Relaxed structures: Fm-3m ScS(100) on Fm-3m Al(100)

10 cells of ScS(100) on 17 of Al(100), with [021] along [03-5]; the film is strained by −0.4% and −0.4% in the plane and +0.3% along its normal. The learned potential PET-MAD placed the film on the substrate, for up to three pairs of terminations. DFT then relaxed up to 6 Å on each side of the interface, with the rest of the substrate held and the rest of the film rigid, and the same atoms of each slab alone.

The interface (102 Al, 50 S and 50 Sc atoms), relaxed in r2SCAN+rVV10:
202
Lattice="2.8127 11.2508 0 -11.2508 2.8127 0 0 0 38.4" pbc="T T F"
Al -4.221 1.403 7.445
Al -1.409 1.403 7.445
Al -9.847 4.216 7.445
Al -7.034 4.216 7.445
Al -4.221 4.216 7.445
Al -1.409 4.216 7.445
Al -9.847 7.028 7.445
Al -7.034 7.028 7.445
Al -4.221 7.028 7.445
Al -1.409 7.028 7.445
Al 1.404 7.028 7.445
Al -7.034 9.841 7.445
Al -4.221 9.841 7.445
Al -1.409 9.841 7.445
Al 1.404 9.841 7.445
Al -7.034 12.654 7.445
Al -4.221 12.654 7.445
Al -8.441 2.811 9.475
Al -5.628 2.811 9.475
Al -2.815 2.811 9.475
Al -0.002 2.811 9.475
Al -8.441 5.624 9.475
Al -5.628 5.624 9.475
Al -2.815 5.624 9.475
Al -0.002 5.624 9.475
Al -8.441 8.436 9.475
Al -5.628 8.436 9.475
Al -2.815 8.436 9.475
Al -0.002 8.436 9.475
Al -8.441 11.249 9.475
Al -5.628 11.249 9.475
Al -2.815 11.249 9.475
Al -0.003 11.249 9.475
Al 2.81 11.249 9.475
Al -4.219 1.406 11.489
Al -1.407 1.406 11.489
Al -9.845 4.219 11.489
Al -7.032 4.219 11.489
Al -4.219 4.219 11.489
Al -1.407 4.219 11.489
Al -9.845 7.032 11.489
Al -7.032 7.032 11.489
Al -4.219 7.032 11.489
Al -1.407 7.032 11.489
Al 1.406 7.032 11.489
Al -7.032 9.844 11.489
Al -4.219 9.844 11.489
Al -1.407 9.844 11.489
Al 1.406 9.844 11.489
Al -7.032 12.657 11.489
Al -4.219 12.657 11.489
Al -8.446 2.82 13.475
Al -5.619 2.821 13.475
Al -2.805 2.823 13.479
Al -0.004 2.814 13.477
Al -8.448 5.634 13.479
Al -5.631 5.631 13.471
Al -2.811 5.629 13.477
Al 0 5.626 13.482
Al -8.439 8.434 13.476
Al -5.619 8.433 13.471
Al -2.803 8.431 13.479
Al 0.004 8.438 13.476
Al -8.446 11.242 13.479
Al -5.632 11.244 13.475
Al -2.805 11.245 13.475
Al 2.807 11.245 13.472
Al 0.005 11.258 13.471
Al -4.201 1.4 15.48
Al -1.397 1.406 15.486
Al -9.858 4.235 15.481
Al -7.023 4.238 15.48
Al -4.204 4.235 15.481
Al -1.382 4.229 15.496
Al -7.028 7.042 15.485
Al -4.221 7.023 15.485
Al -1.398 7.01 15.495
Al 1.383 7.026 15.494
Al -9.852 7.057 15.495
Al -7.045 9.832 15.48
Al -4.226 9.828 15.479
Al -1.392 9.832 15.48
Al 1.397 9.85 15.485
Al -7.049 12.667 15.48
Al -4.219 12.659 15.467
Al -8.431 2.825 17.43
Al -5.615 2.807 17.428
Al -2.819 11.243 17.427
Al -5.634 11.259 17.428
Al -11.242 2.843 17.508
Al -2.802 2.824 17.46
Al -8.444 5.638 17.456
Al -5.596 5.617 17.511
Al -5.651 8.449 17.507
Al -2.806 8.43 17.456
Al -8.447 11.249 17.452
Al -0.01 11.227 17.511
Al 0.013 2.876 17.561
Al -2.75 5.617 17.562
Al -0.011 8.38 17.557
Al -8.497 8.455 17.556
Al 0.003 5.629 17.808
Sc -1.653 3.764 19.924
Sc -9.367 6.788 19.925
Sc -1.863 7.3 19.924
Sc 1.672 7.511 19.924
Sc -5.613 7.045 20.161
Sc 1.415 11.265 20.164
Sc -9.044 3.101 20.279
Sc -5.339 3.447 20.266
Sc -5.888 10.648 20.279
Sc -2.182 10.991 20.269
S -3.873 8.992 20.55
S -7.888 12.337 20.549
S -4.207 12.672 20.529
S -3.342 1.756 20.551
S 0.26 2.012 20.577
S -7.355 5.1 20.55
S -3.615 5.391 20.578
S 0.011 5.638 20.629
S -7.612 8.701 20.576
S -0.238 9.265 20.577
S -8.996 3.104 23.044
S -5.337 3.397 23.043
S -5.614 7.046 23.043
S -5.891 10.697 23.044
S -2.232 10.988 23.044
S 1.417 11.265 23.043
Sc -3.362 1.712 23.105
Sc 0.286 1.986 23.127
S -1.678 3.676 23.068
Sc -7.312 5.08 23.105
Sc -3.642 5.366 23.128
S -9.276 6.764 23.068
S -1.952 7.329 23.068
S 1.7 7.604 23.068
Sc -7.586 8.727 23.127
Sc -3.917 9.013 23.104
Sc -0.264 9.293 23.127
Sc -7.867 12.381 23.104
Sc -4.208 12.672 23.081
Sc 0.011 5.64 23.175
S -3.364 1.702 25.703
S 0.292 1.983 25.703
Sc -8.99 3.108 25.703
Sc -5.333 3.389 25.703
Sc -1.677 3.671 25.703
S -7.302 5.077 25.703
S -3.645 5.358 25.703
S 0.011 5.64 25.703
Sc -9.271 6.765 25.703
Sc -5.614 7.046 25.703
Sc -1.958 7.327 25.703
Sc 1.699 7.609 25.703
S -7.583 8.734 25.703
S -3.927 9.015 25.703
S -0.27 9.296 25.703
Sc -5.896 10.702 25.703
Sc -2.239 10.984 25.703
Sc 1.417 11.265 25.703
S -7.864 12.39 25.703
S -4.208 12.671 25.703
S -8.991 3.104 28.248
S -5.334 3.385 28.248
S -1.678 3.666 28.248
S -9.272 6.76 28.248
S -5.615 7.042 28.248
S -1.959 7.323 28.248
S 1.698 7.604 28.248
S -5.897 10.698 28.248
S -2.24 10.979 28.248
S 1.416 11.261 28.248
Sc -3.363 1.698 28.333
Sc 0.293 1.979 28.333
Sc -7.301 5.073 28.333
Sc -3.644 5.355 28.333
Sc 0.012 5.636 28.333
Sc -7.582 8.73 28.333
Sc -3.926 9.011 28.333
Sc -0.269 9.292 28.333
Sc -7.863 12.386 28.333
Sc -4.207 12.668 28.333
Sc -8.989 3.103 30.711
Sc -5.333 3.384 30.711
Sc -1.676 3.665 30.711
Sc -9.27 6.759 30.711
Sc -5.614 7.04 30.711
Sc -1.957 7.322 30.711
Sc 1.699 7.603 30.711
Sc -5.895 10.697 30.711
Sc -2.239 10.978 30.711
Sc 1.418 11.26 30.711
S -3.364 1.697 31.022
S 0.292 1.978 31.022
S -7.302 5.072 31.022
S -3.645 5.353 31.022
S 0.011 5.635 31.022
S -7.583 8.729 31.022
S -3.927 9.01 31.022
S -0.27 9.291 31.022
S -7.864 12.385 31.022
S -4.208 12.666 31.022

The strained slab of Fm-3m ScS(100) alone (50 S and 50 Sc atoms), relaxed in r2SCAN+rVV10:
100
Lattice="2.8127 11.2508 0 -11.2508 2.8127 0 0 0 24" pbc="T T F"
S -3.362 1.707 6.612
S 0.294 1.988 6.612
S -7.3 5.082 6.612
S -3.644 5.363 6.612
S 0.013 5.645 6.612
S -7.581 8.739 6.612
S -3.925 9.02 6.612
S -0.268 9.301 6.612
S -7.863 12.395 6.612
S -4.206 12.676 6.612
Sc -8.988 3.113 6.979
Sc -5.331 3.394 6.979
Sc -1.675 3.676 6.979
Sc -9.269 6.77 6.979
Sc -5.612 7.051 6.979
Sc -1.956 7.332 6.979
Sc 1.701 7.614 6.979
Sc -5.894 10.707 6.979
Sc -2.237 10.989 6.979
Sc 1.419 11.27 6.979
Sc -3.362 1.707 9.295
Sc 0.294 1.988 9.295
Sc -7.3 5.082 9.295
Sc -3.644 5.364 9.295
Sc 0.013 5.645 9.295
Sc -7.581 8.739 9.295
Sc -3.925 9.02 9.295
Sc -0.268 9.302 9.295
Sc -7.863 12.396 9.295
Sc -4.206 12.677 9.295
S -8.988 3.114 9.456
S -5.331 3.395 9.456
S -1.675 3.676 9.456
S -9.269 6.77 9.456
S -5.613 7.051 9.456
S -1.956 7.333 9.456
S 1.7 7.614 9.456
S -5.894 10.708 9.456
S -2.237 10.989 9.456
S 1.419 11.271 9.456
S -3.363 1.709 12.005
S 0.294 1.99 12.005
Sc -8.988 3.115 12.005
Sc -5.332 3.397 12.005
Sc -1.675 3.678 12.005
S -7.3 5.084 12.005
S -3.644 5.365 12.005
S 0.013 5.647 12.005
Sc -9.269 6.772 12.005
Sc -5.613 7.053 12.005
Sc -1.956 7.334 12.005
Sc 1.7 7.616 12.005
S -7.582 8.741 12.005
S -3.925 9.022 12.005
S -0.269 9.303 12.005
Sc -5.894 10.71 12.005
Sc -2.238 10.991 12.005
Sc 1.419 11.272 12.005
S -7.863 12.397 12.005
S -4.207 12.678 12.005
S -8.989 3.111 14.549
S -5.333 3.392 14.549
S -1.676 3.673 14.549
S -9.27 6.767 14.549
S -5.614 7.049 14.549
S -1.957 7.33 14.549
S 1.699 7.611 14.549
S -5.895 10.705 14.549
S -2.239 10.986 14.549
S 1.418 11.268 14.549
Sc -3.362 1.705 14.634
Sc 0.295 1.986 14.634
Sc -7.299 5.08 14.634
Sc -3.643 5.362 14.634
Sc 0.014 5.643 14.634
Sc -7.581 8.737 14.634
Sc -3.924 9.018 14.634
Sc -0.268 9.299 14.634
Sc -7.862 12.393 14.634
Sc -4.205 12.675 14.634
Sc -8.988 3.11 17.012
Sc -5.331 3.391 17.012
Sc -1.675 3.672 17.012
Sc -9.269 6.766 17.012
Sc -5.612 7.048 17.012
Sc -1.956 7.329 17.012
Sc 1.701 7.61 17.012
Sc -5.894 10.704 17.012
Sc -2.237 10.985 17.012
Sc 1.419 11.267 17.012
S -3.362 1.704 17.323
S 0.294 1.985 17.323
S -7.3 5.079 17.323
S -3.644 5.36 17.323
S 0.013 5.642 17.323
S -7.582 8.736 17.323
S -3.925 9.017 17.323
S -0.269 9.298 17.323
S -7.863 12.392 17.323
S -4.206 12.673 17.323
